Relaxed surfaces of Sr3Si2Al10 (I4/mmm)

Miller indices refer to the conventional cell with roughly a = 4.4 Å, c = 33.0 Å. A slab's termination, or an adsorbate's site, needn't be the most stable one. Unless it was free, the lattice is the bulk crystal's, which may come from another functional.

A (001) slab with Sr beyond the crystal's formula (Al10Si2Sr4), relaxed in r2SCAN:
16
Lattice="4.4553 0 0 0 4.4553 0 0 0 31.6998" pbc="T T F"
Sr 0 0 7.907
Si 2.228 2.228 8.845
Al 2.228 0 10.316
Al 0 2.228 10.316
Al 0 0 11.735
Sr 2.228 2.228 13.112
Al 0 0 14.372
Al 2.228 0 15.85
Al 0 2.228 15.85
Al 2.228 2.228 17.328
Sr 0 0 18.588
Al 2.228 2.228 19.965
Al 2.228 0 21.384
Al 0 2.228 21.384
Si 0 0 22.855
Sr 2.228 2.228 23.793

A (001) slab with Al4Sr2 beyond the crystal's formula (Al14Si2Sr5), relaxed in r2SCAN:
21
Lattice="4.4553 0 0 0 4.4553 0 0 0 37.1643" pbc="T T F"
Sr 0 0 7.875
Al 2.228 2.228 8.825
Al 2.228 0 10.42
Al 0 2.228 10.42
Al 0 0 11.906
Sr 2.228 2.228 13.156
Al 0 0 14.545
Al 2.228 0 15.971
Al 0 2.228 15.971
Si 2.228 2.228 17.35
Sr 0 0 18.582
Si 2.228 2.228 19.815
Al 2.228 0 21.194
Al 0 2.228 21.194
Al 0 0 22.62
Sr 2.228 2.228 24.008
Al 0 0 25.258
Al 2.228 0 26.744
Al 0 2.228 26.744
Al 2.228 2.228 28.34
Sr 0 0 29.289
